Relaxed structures from a DFT study of PF adsorbed on Si-terminated IrSi(011) (axes b < a < c)

They can include metastable forms and reference structures, such as a clean host or a free molecule. Learned potentials proposed many of the starting structures, and made any amorphous part.

A slab (FIr48PSi48), relaxed in rev-vdW-DF2 with the first 48 atoms held:
98
Lattice="13.176 0 0 -5.5698 11.9409 0 0 0 22.5" pbc="T T F"
Si 6.923 2.416 6
Si -0.296 2.818 6
Si 2.237 5.401 6
Si 8.194 5.803 6
Si -2.449 8.386 6
Si 3.507 8.788 6
Si 6.04 11.371 6
Si -1.179 11.774 6
Ir 0.398 0.6 6.788
Ir 4.62 2.107 6.788
Ir 8.888 3.585 6.788
Ir -0.066 5.092 6.788
Ir 4.201 6.571 6.788
Ir 8.423 8.078 6.788
Ir -0.485 9.556 6.788
Ir 3.737 11.063 6.788
Ir 6.696 0.194 7.05
Ir 10.963 1.672 7.05
Ir 2.009 3.179 7.05
Ir 6.277 4.657 7.05
Ir -2.677 6.164 7.05
Ir 1.59 7.643 7.05
Ir 5.812 9.15 7.05
Ir -3.096 10.628 7.05
Si 2.703 0.961 7.837
Si 8.66 1.364 7.837
Si 11.193 3.947 7.837
Si 3.973 4.349 7.837
Si 6.506 6.932 7.837
Si -0.713 7.334 7.837
Si 1.82 9.917 7.837
Si 7.777 10.319 7.837
Si 12.434 0.724 8.916
Si 5.215 1.126 8.916
Si 7.747 3.709 8.916
Si 0.528 4.111 8.916
Si 3.061 6.694 8.916
Si 9.018 7.096 8.916
Si -1.625 9.68 8.916
Si 4.331 10.082 8.916
Ir 10.131 0.415 9.704
Ir 1.222 1.894 9.704
Ir 5.444 3.401 9.704
Ir 9.712 4.879 9.704
Ir 0.758 6.386 9.704
Ir 5.025 7.864 9.704
Ir -3.929 9.371 9.704
Ir 0.339 10.849 9.704
Ir 7.531 1.511 9.918
Ir -1.379 2.988 9.924
Ir 2.845 4.494 9.924
Ir 7.117 5.962 9.916
Ir -1.844 7.473 9.917
Ir 2.427 8.949 9.919
Ir 6.648 10.467 9.921
Ir -2.263 11.926 9.914
Si 3.532 2.263 10.722
Si 4.833 5.638 10.737
Si 7.322 8.248 10.744
Si 2.627 11.234 10.743
Si 9.506 2.652 10.758
Si -1.153 5.245 10.785
Si 0.129 8.626 10.755
Si -4.535 11.595 10.76
Si 0.082 2.123 11.813
Si 6.12 2.509 11.889
Si 8.615 5.131 11.885
Si 1.433 5.531 11.858
Si 3.92 8.134 11.884
Si -3.219 8.483 11.889
Si -0.794 11.12 11.898
Si 5.249 11.464 11.878
Ir 2.095 3.329 12.545
Ir 6.833 0.309 12.584
Ir 10.978 1.858 12.604
Ir 6.301 4.84 12.602
Ir -2.47 6.238 12.583
Ir 1.613 7.833 12.61
Ir 5.978 9.253 12.597
Ir -3.085 10.813 12.646
Ir 4.129 1.372 12.819
Ir 8.373 2.891 12.823
Ir 3.689 5.875 12.778
Ir 8.019 7.315 12.795
Ir -0.99 8.859 12.824
Ir 3.309 10.319 12.807
Ir 7.484 11.853 12.787
Ir -0.46 4.314 13.097
Si 9.094 0.654 13.432
Si 4.408 3.639 13.411
Si 10.349 4.045 13.449
Si 5.669 7.034 13.401
Si 8.221 9.6 13.427
Si 0.977 10.038 13.416
Si -0.257 6.652 13.484
Si 1.832 1.055 13.574
P 0.911 3.077 14.563
F 1.682 3.896 15.735

A slab (FIr48PSi48), relaxed in rev-vdW-DF2 with the first 48 atoms held:
98
Lattice="13.176 0 0 -5.5698 11.9409 0 0 0 22.5" pbc="T T F"
Si 6.923 2.416 6
Si -0.296 2.818 6
Si 2.237 5.401 6
Si 8.194 5.803 6
Si -2.449 8.386 6
Si 3.507 8.788 6
Si 6.04 11.371 6
Si -1.179 11.774 6
Ir 0.398 0.6 6.788
Ir 4.62 2.107 6.788
Ir 8.888 3.585 6.788
Ir -0.066 5.092 6.788
Ir 4.201 6.571 6.788
Ir 8.423 8.078 6.788
Ir -0.485 9.556 6.788
Ir 3.737 11.063 6.788
Ir 6.696 0.194 7.05
Ir 10.963 1.672 7.05
Ir 2.009 3.179 7.05
Ir 6.277 4.657 7.05
Ir -2.677 6.164 7.05
Ir 1.59 7.643 7.05
Ir 5.812 9.15 7.05
Ir -3.096 10.628 7.05
Si 2.703 0.961 7.837
Si 8.66 1.364 7.837
Si 11.193 3.947 7.837
Si 3.973 4.349 7.837
Si 6.506 6.932 7.837
Si -0.713 7.334 7.837
Si 1.82 9.917 7.837
Si 7.777 10.319 7.837
Si 12.434 0.724 8.916
Si 5.215 1.126 8.916
Si 7.747 3.709 8.916
Si 0.528 4.111 8.916
Si 3.061 6.694 8.916
Si 9.018 7.096 8.916
Si -1.625 9.68 8.916
Si 4.331 10.082 8.916
Ir 10.131 0.415 9.704
Ir 1.222 1.894 9.704
Ir 5.444 3.401 9.704
Ir 9.712 4.879 9.704
Ir 0.758 6.386 9.704
Ir 5.025 7.864 9.704
Ir -3.929 9.371 9.704
Ir 0.339 10.849 9.704
Ir 7.523 1.506 9.916
Ir -1.382 2.967 9.905
Ir 2.844 4.496 9.919
Ir 7.121 5.983 9.941
Ir 2.427 8.94 9.915
Ir 6.642 10.462 9.912
Ir -2.26 11.935 9.912
Ir -1.851 7.46 9.975
Si 3.51 2.279 10.741
Si 9.505 2.653 10.733
Si -1.157 5.242 10.713
Si 7.323 8.254 10.738
Si 0.15 8.624 10.746
Si 2.63 11.229 10.739
Si -4.558 11.618 10.745
Si 4.829 5.632 10.757
Si 0.105 2.175 11.88
Si 6.128 2.517 11.88
Si 8.607 5.157 11.864
Si 1.445 5.511 11.878
Si 3.918 8.108 11.879
Si -3.232 8.475 11.881
Si -0.773 11.107 11.88
Si 5.257 11.438 11.878
Ir 6.85 0.296 12.585
Ir 10.982 1.837 12.579
Ir 2.146 3.296 12.587
Ir 6.306 4.843 12.619
Ir 1.625 7.837 12.621
Ir 5.997 9.211 12.569
Ir -3.084 10.822 12.582
Ir 4.19 1.359 12.802
Ir 8.374 2.882 12.792
Ir -0.526 4.385 12.809
Ir 3.683 5.864 12.813
Ir -0.995 8.857 12.783
Ir 3.321 10.297 12.796
Ir 7.487 11.857 12.806
Ir -2.598 6.302 12.881
Ir 8.002 7.325 13.041
Si 9.102 0.637 13.409
Si 1.859 1.081 13.411
Si 4.413 3.634 13.424
Si 10.354 3.979 13.406
Si 8.21 9.663 13.418
Si 0.975 10.029 13.414
Si -0.233 6.64 13.452
Si 5.634 7.023 13.454
P 9.334 6.626 14.796
F -3.215 7.924 15.572

A slab (FIr48PSi48), relaxed in rev-vdW-DF2 with the first 48 atoms held:
98
Lattice="13.176 0 0 -5.5698 11.9409 0 0 0 22.5" pbc="T T F"
Si 6.923 2.416 6
Si -0.296 2.818 6
Si 2.237 5.401 6
Si 8.194 5.803 6
Si -2.449 8.386 6
Si 3.507 8.788 6
Si 6.04 11.371 6
Si -1.179 11.774 6
Ir 0.398 0.6 6.788
Ir 4.62 2.107 6.788
Ir 8.888 3.585 6.788
Ir -0.066 5.092 6.788
Ir 4.201 6.571 6.788
Ir 8.423 8.078 6.788
Ir -0.485 9.556 6.788
Ir 3.737 11.063 6.788
Ir 6.696 0.194 7.05
Ir 10.963 1.672 7.05
Ir 2.009 3.179 7.05
Ir 6.277 4.657 7.05
Ir -2.677 6.164 7.05
Ir 1.59 7.643 7.05
Ir 5.812 9.15 7.05
Ir -3.096 10.628 7.05
Si 2.703 0.961 7.837
Si 8.66 1.364 7.837
Si 11.193 3.947 7.837
Si 3.973 4.349 7.837
Si 6.506 6.932 7.837
Si -0.713 7.334 7.837
Si 1.82 9.917 7.837
Si 7.777 10.319 7.837
Si 12.434 0.724 8.916
Si 5.215 1.126 8.916
Si 7.747 3.709 8.916
Si 0.528 4.111 8.916
Si 3.061 6.694 8.916
Si 9.018 7.096 8.916
Si -1.625 9.68 8.916
Si 4.331 10.082 8.916
Ir 10.131 0.415 9.704
Ir 1.222 1.894 9.704
Ir 5.444 3.401 9.704
Ir 9.712 4.879 9.704
Ir 0.758 6.386 9.704
Ir 5.025 7.864 9.704
Ir -3.929 9.371 9.704
Ir 0.339 10.849 9.704
Ir 7.532 1.513 9.919
Ir -1.368 2.992 9.93
Ir 7.116 5.958 9.915
Ir -1.845 7.477 9.913
Ir 2.427 8.952 9.91
Ir 6.638 10.46 9.914
Ir -2.262 11.928 9.906
Ir 2.835 4.477 9.979
Si 3.526 2.261 10.725
Si -1.166 5.258 10.746
Si 4.838 5.639 10.748
Si 7.316 8.246 10.746
Si 0.131 8.635 10.746
Si 2.629 11.236 10.746
Si -4.553 11.611 10.727
Si 9.518 2.649 10.76
Si 0.132 2.214 11.874
Si 6.146 2.542 11.878
Si 8.618 5.14 11.883
Si 1.465 5.504 11.889
Si 3.929 8.139 11.881
Si -3.219 8.469 11.878
Si -0.764 11.153 11.88
Si 5.258 11.487 11.879
Ir 6.849 0.331 12.597
Ir 11.007 1.876 12.611
Ir 6.325 4.869 12.626
Ir -2.476 6.245 12.568
Ir 1.619 7.856 12.585
Ir 5.979 9.268 12.6
Ir -3.063 10.813 12.582
Ir 4.177 1.418 12.822
Ir 8.386 2.897 12.823
Ir 3.701 5.887 12.791
Ir 8.022 7.33 12.803
Ir -0.991 8.894 12.81
Ir 3.322 10.331 12.81
Ir 7.506 11.858 12.777
Ir 2.096 3.339 12.944
Ir -0.48 4.38 13.086
Si 9.114 0.666 13.427
Si 1.876 1.017 13.395
Si -0.264 6.71 13.423
Si 5.672 7.058 13.418
Si 8.231 9.615 13.403
Si 0.989 10.057 13.411
Si 4.474 3.671 13.453
Si 10.343 4.052 13.458
P 0.911 3.796 14.851
F 0.441 2.375 15.546

A slab (FIr48PSi48), relaxed in rev-vdW-DF2 with the first 48 atoms held:
98
Lattice="13.176 0 0 -5.5698 11.9409 0 0 0 22.5" pbc="T T F"
Si 6.923 2.416 6
Si -0.296 2.818 6
Si 2.237 5.401 6
Si 8.194 5.803 6
Si -2.449 8.386 6
Si 3.507 8.788 6
Si 6.04 11.371 6
Si -1.179 11.774 6
Ir 0.398 0.6 6.788
Ir 4.62 2.107 6.788
Ir 8.888 3.585 6.788
Ir -0.066 5.092 6.788
Ir 4.201 6.571 6.788
Ir 8.423 8.078 6.788
Ir -0.485 9.556 6.788
Ir 3.737 11.063 6.788
Ir 6.696 0.194 7.05
Ir 10.963 1.672 7.05
Ir 2.009 3.179 7.05
Ir 6.277 4.657 7.05
Ir -2.677 6.164 7.05
Ir 1.59 7.643 7.05
Ir 5.812 9.15 7.05
Ir -3.096 10.628 7.05
Si 2.703 0.961 7.837
Si 8.66 1.364 7.837
Si 11.193 3.947 7.837
Si 3.973 4.349 7.837
Si 6.506 6.932 7.837
Si -0.713 7.334 7.837
Si 1.82 9.917 7.837
Si 7.777 10.319 7.837
Si 12.434 0.724 8.916
Si 5.215 1.126 8.916
Si 7.747 3.709 8.916
Si 0.528 4.111 8.916
Si 3.061 6.694 8.916
Si 9.018 7.096 8.916
Si -1.625 9.68 8.916
Si 4.331 10.082 8.916
Ir 10.131 0.415 9.704
Ir 1.222 1.894 9.704
Ir 5.444 3.401 9.704
Ir 9.712 4.879 9.704
Ir 0.758 6.386 9.704
Ir 5.025 7.864 9.704
Ir -3.929 9.371 9.704
Ir 0.339 10.849 9.704
Ir 7.523 1.5 9.92
Ir -1.376 2.985 9.92
Ir 2.834 4.485 9.911
Ir 7.115 5.964 9.912
Ir -1.86 7.465 9.906
Ir 2.436 8.955 9.913
Ir 6.637 10.459 9.911
Ir -2.258 11.932 9.908
Si 3.516 2.268 10.744
Si 4.821 5.635 10.73
Si 7.304 8.245 10.749
Si 0.129 8.631 10.673
Si 2.609 11.24 10.745
Si -4.559 11.611 10.735
Si 9.508 2.65 10.754
Si -1.177 5.258 10.764
Si 3.936 8.116 11.85
Si 0.105 2.151 11.889
Si 6.146 2.481 11.888
Si 8.595 5.126 11.888
Si 1.422 5.468 11.899
Si -3.265 8.446 11.872
Si -0.754 11.09 11.886
Si 5.258 11.465 11.886
Ir 1.625 7.797 12.474
Ir 6.835 0.269 12.636
Ir 10.984 1.856 12.615
Ir 2.168 3.268 12.588
Ir 6.291 4.828 12.581
Ir -2.542 6.242 12.591
Ir 5.959 9.256 12.61
Ir -3.073 10.793 12.554
Ir -1.007 8.813 12.693
Ir 4.2 1.339 12.809
Ir 8.375 2.877 12.812
Ir -0.484 4.339 12.831
Ir 3.693 5.864 12.777
Ir 7.984 7.319 12.813
Ir 3.297 10.288 12.772
Ir 7.5 11.839 12.802
Si 9.099 0.626 13.417
Si 1.87 1.048 13.406
Si 4.416 3.626 13.409
Si 10.341 4.045 13.435
Si 5.655 7.027 13.416
Si 8.218 9.603 13.415
Si 0.948 9.976 13.522
Si -0.332 6.622 13.569
P 1.076 7.934 14.826
F 2.321 7.291 15.674
